Relaxed structures from a DFT study of the fcc Rh(111) / 12.4 Cl atoms per nm² / fcc Rh(111) junction

They can include metastable forms and reference structures, such as a clean host or a free molecule. Learned potentials proposed many of the starting structures, and made any amorphous part.

One of the parted halves (Cl3Rh45), relaxed in r2SCAN with the first 18 atoms held:
48
Lattice="8.0623 0 0 -4.0312 6.9822 0 0 0 39" pbc="T T F"
Rh 1.348 0.766 28.384
Rh 4.036 0.766 28.384
Rh 6.723 0.766 28.384
Rh 0.005 3.093 28.384
Rh 2.692 3.093 28.384
Rh 5.379 3.093 28.384
Rh -1.339 5.421 28.384
Rh 1.348 5.421 28.384
Rh 4.036 5.421 28.384
Rh 0.005 1.542 30.578
Rh 2.692 1.542 30.578
Rh 5.379 1.542 30.578
Rh -1.339 3.869 30.578
Rh 1.348 3.869 30.578
Rh 4.036 3.869 30.578
Rh -2.683 6.196 30.578
Rh 0.005 6.196 30.578
Rh 2.692 6.196 30.578
Cl 1.348 2.32 19.972
Cl -2.683 4.647 19.973
Cl 1.348 6.974 19.972
Rh 1.349 0.75 21.853
Rh 4.022 0.775 21.853
Rh 6.738 0.775 21.853
Rh -0.01 3.102 21.853
Rh 2.706 3.102 21.853
Rh 5.38 3.078 21.854
Rh -1.324 5.429 21.853
Rh 1.348 5.405 21.854
Rh 4.021 5.429 21.853
Rh -0.007 1.536 24.005
Rh 2.704 1.536 24.005
Rh 5.38 1.556 24.007
Rh -1.327 3.863 24.005
Rh 1.349 3.884 24.007
Rh 4.024 3.863 24.005
Rh -2.682 6.211 24.007
Rh -0.007 6.19 24.005
Rh 2.704 6.19 24.005
Rh 1.349 2.318 26.232
Rh 4.036 2.316 26.197
Rh 6.723 2.316 26.197
Rh -2.682 4.645 26.232
Rh 0.005 4.644 26.197
Rh 2.692 4.644 26.197
Rh -1.339 6.971 26.197
Rh 1.349 6.972 26.232
Rh 4.036 6.971 26.197
